Relaxed structures from a DFT study of C2H2 adsorbed on bare α-Al2O3(0001)

They can include metastable forms and reference structures, such as a clean host or a free molecule. Learned potentials proposed many of the starting structures, and made any amorphous part.

A slab (Al56C2H2O84), relaxed in r2SCAN+rVV10 with the first 35 atoms held:
144
Lattice="12.5758 0 0 -6.2879 10.891 0 0 0 28" pbc="T T F"
Al 0.001 0 5
Al 8.085 1.556 5
Al 3.594 3.112 5
Al -0.897 4.668 5
Al 7.187 6.224 5
Al 2.696 7.78 5
Al -1.796 9.335 5
O 11.002 0.59 5.137
O 1.299 1.069 5.137
O 3.871 1.453 5.137
O 6.511 2.146 5.137
O 9.383 2.625 5.137
O -0.621 3.009 5.137
O 2.019 3.702 5.137
O 4.892 4.181 5.137
O 7.464 4.565 5.137
O -2.472 5.258 5.137
O 0.401 5.737 5.137
O 2.972 6.121 5.137
O 5.612 6.814 5.137
O -4.091 7.293 5.137
O -1.519 7.677 5.137
O 1.121 8.369 5.137
O 3.994 8.848 5.137
O 6.565 9.233 5.137
O -3.37 9.925 5.137
O -0.498 10.404 5.137
O 2.074 10.789 5.137
Al 5.391 1.038 6.002
Al 0.899 2.594 6.002
Al 8.984 4.149 6.002
Al 4.492 5.705 6.002
Al 0.001 7.261 6.002
Al -4.49 8.817 6.002
Al 3.594 10.373 6.002
Al 2.691 0.521 6.282
Al 10.783 2.075 6.286
Al 6.291 3.634 6.284
Al 1.795 5.188 6.285
Al -2.695 6.74 6.283
Al 5.39 8.299 6.284
Al 0.902 9.851 6.283
O 4.279 0.061 7.287
O 6.792 0.566 7.284
O 9.599 0.934 7.277
O -0.207 1.618 7.282
O 2.312 2.116 7.288
O 5.096 2.487 7.287
O 7.859 3.164 7.293
O 10.376 3.674 7.274
O 0.62 4.047 7.283
O 3.375 4.736 7.28
O 5.891 5.228 7.28
O 8.689 5.598 7.279
O -1.113 6.289 7.279
O 1.402 6.791 7.28
O 4.204 7.158 7.282
O 6.971 7.839 7.28
O -3.091 8.334 7.275
O -0.288 8.723 7.289
O 2.482 9.399 7.279
O 4.999 9.895 7.279
O -4.775 10.266 7.276
Al 0.008 0 8.177
Al 8.101 1.545 8.185
Al 3.586 3.131 8.173
Al -0.899 4.665 8.169
Al 7.183 6.22 8.178
Al 2.696 7.783 8.179
Al -1.807 9.322 8.178
Al 5.386 1.038 8.531
Al 0.894 2.596 8.623
Al 8.979 4.15 8.587
Al 4.489 5.717 8.59
Al 0.007 7.262 8.589
Al -4.5 8.806 8.58
Al 3.609 10.373 8.586
O -0.637 3.234 9.44
O 8.387 0.109 9.468
O 11.19 0.484 9.467
O 1.143 0.969 9.474
O 3.892 1.643 9.523
O 6.632 2.007 9.525
O 9.187 2.529 9.479
O 2.215 3.565 9.501
O 4.704 4.093 9.467
O 7.466 4.771 9.48
O -2.307 5.152 9.474
O 0.219 5.647 9.471
O 2.979 6.327 9.483
O 5.789 6.707 9.478
O 8.3 7.195 9.476
O -1.505 7.897 9.476
O 1.301 8.264 9.479
O 3.817 8.755 9.476
O 6.584 9.445 9.477
O -3.194 9.795 9.455
O -0.677 10.357 9.513
Al 2.688 0.468 10.43
Al 10.807 2.086 10.468
Al 6.284 3.651 10.498
Al 1.78 5.17 10.501
Al -2.696 6.741 10.475
Al 5.398 8.315 10.475
Al 0.931 9.85 10.496
Al -0.892 4.665 10.74
Al 0.014 0.047 10.767
Al 8.114 1.555 10.781
Al 3.594 3.152 10.753
Al 7.185 6.233 10.758
Al 2.703 7.773 10.758
Al -1.793 9.325 10.775
Al 5.42 1.039 11.324
O 6.986 0.439 11.604
O 9.631 1.143 11.627
O -0.381 1.573 11.578
O 5.1 2.695 11.598
O 7.692 3.089 11.619
O -2.014 3.569 11.627
O 0.608 4.241 11.594
O 3.196 4.649 11.637
O 6.062 5.129 11.631
O 8.703 5.813 11.625
O -1.3 6.195 11.611
O 1.579 6.673 11.63
O 4.224 7.374 11.628
O 6.79 7.756 11.626
O -2.924 8.231 11.626
O -0.267 8.91 11.62
O 2.322 9.301 11.627
O 5.19 9.802 11.622
O -4.751 10.487 11.614
O -2.199 10.881 11.57
O 2.452 2.038 11.751
Al 8.988 4.158 11.778
Al 4.49 5.719 11.803
Al 0.004 7.252 11.786
Al -4.495 8.827 11.786
Al 3.613 10.377 11.792
Al 0.716 2.68 12.303
C 2.682 1.877 13.183
H 3.648 1.451 13.41
C 1.661 2.273 13.925
H 1.71 2.206 15.001

A slab (Al56C2H2O84), relaxed in r2SCAN+rVV10 with the first 35 atoms held:
144
Lattice="12.5758 0 0 -6.2879 10.891 0 0 0 28" pbc="T T F"
Al 0.001 0 5
Al 8.085 1.556 5
Al 3.594 3.112 5
Al -0.897 4.668 5
Al 7.187 6.224 5
Al 2.696 7.78 5
Al -1.796 9.335 5
O 11.002 0.59 5.137
O 1.299 1.069 5.137
O 3.871 1.453 5.137
O 6.511 2.146 5.137
O 9.383 2.625 5.137
O -0.621 3.009 5.137
O 2.019 3.702 5.137
O 4.892 4.181 5.137
O 7.464 4.565 5.137
O -2.472 5.258 5.137
O 0.401 5.737 5.137
O 2.972 6.121 5.137
O 5.612 6.814 5.137
O -4.091 7.293 5.137
O -1.519 7.677 5.137
O 1.121 8.369 5.137
O 3.994 8.848 5.137
O 6.565 9.233 5.137
O -3.37 9.925 5.137
O -0.498 10.404 5.137
O 2.074 10.789 5.137
Al 5.391 1.038 6.002
Al 0.899 2.594 6.002
Al 8.984 4.149 6.002
Al 4.492 5.705 6.002
Al 0.001 7.261 6.002
Al -4.49 8.817 6.002
Al 3.594 10.373 6.002
Al 2.695 0.52 6.284
Al 10.782 2.075 6.284
Al 6.288 3.631 6.284
Al 1.797 5.185 6.284
Al -2.694 6.742 6.284
Al 5.391 8.299 6.284
Al 0.899 9.854 6.283
O 4.278 0.061 7.284
O 6.792 0.561 7.283
O 9.592 0.935 7.283
O -0.216 1.618 7.279
O 2.303 2.116 7.279
O 5.102 2.49 7.283
O 7.868 3.173 7.285
O 10.38 3.675 7.278
O 0.612 4.047 7.279
O 3.383 4.733 7.278
O 5.896 5.229 7.283
O 8.694 5.602 7.283
O -1.115 6.284 7.283
O 1.403 6.785 7.282
O 4.205 7.158 7.283
O 6.972 7.841 7.281
O -3.088 8.339 7.282
O -0.288 8.713 7.284
O 2.48 9.398 7.282
O 4.996 9.896 7.281
O -4.777 10.264 7.277
Al 0.006 0.003 8.173
Al 8.084 1.555 8.179
Al 3.589 3.116 8.175
Al -0.897 4.662 8.174
Al 7.187 6.226 8.178
Al 2.696 7.78 8.178
Al -1.797 9.335 8.179
Al 5.387 1.039 8.578
Al 0.899 2.593 8.605
Al 8.983 4.15 8.576
Al 4.492 5.705 8.581
Al 0 7.258 8.582
Al -4.491 8.818 8.581
Al 3.598 10.374 8.579
O 8.379 0.106 9.482
O 11.174 0.477 9.476
O 1.117 0.96 9.459
O 3.885 1.658 9.484
O 6.679 2.029 9.484
O 9.2 2.54 9.489
O -0.626 3.225 9.456
O 2.208 3.595 9.46
O 4.709 4.092 9.482
O 7.479 4.769 9.485
O -2.309 5.139 9.491
O 0.214 5.644 9.477
O 2.986 6.325 9.482
O 5.785 6.7 9.48
O 8.3 7.201 9.48
O -1.506 7.883 9.481
O 1.293 8.255 9.48
O 3.809 8.758 9.48
O 6.58 9.437 9.48
O -3.199 9.811 9.483
O -0.683 10.316 9.485
Al 2.683 0.53 10.478
Al 10.801 2.078 10.472
Al 6.282 3.631 10.48
Al 1.792 5.169 10.477
Al -2.692 6.742 10.48
Al 5.393 8.304 10.476
Al 0.901 9.852 10.478
Al 0.008 0.017 10.753
Al 8.092 1.556 10.763
Al 3.576 3.111 10.756
Al -0.884 4.655 10.755
Al 7.186 6.227 10.761
Al 2.694 7.774 10.759
Al -1.799 9.338 10.762
O 6.971 0.446 11.622
O 9.615 1.144 11.627
O -0.381 1.546 11.593
O 2.455 2.011 11.617
O 5.104 2.699 11.625
O 7.683 3.079 11.623
O -2.007 3.558 11.646
O 0.63 4.226 11.599
O 3.191 4.633 11.633
O 6.067 5.117 11.624
O 8.706 5.814 11.623
O -1.294 6.183 11.623
O 1.575 6.664 11.623
O 4.217 7.367 11.622
O 6.785 7.75 11.624
O -2.915 8.227 11.626
O -0.277 8.919 11.623
O 2.297 9.301 11.621
O 5.176 9.791 11.619
O -4.769 10.482 11.631
O -2.202 10.863 11.626
Al 5.392 1.038 11.7
Al 8.985 4.152 11.685
Al 4.49 5.706 11.733
Al 0.001 7.258 11.74
Al -4.492 8.82 11.737
Al 3.597 10.372 11.729
Al 0.901 2.593 12.012
H -0.862 2.894 14.071
C 0.176 2.683 14.225
C 1.349 2.44 14.351
H 2.388 2.222 14.455
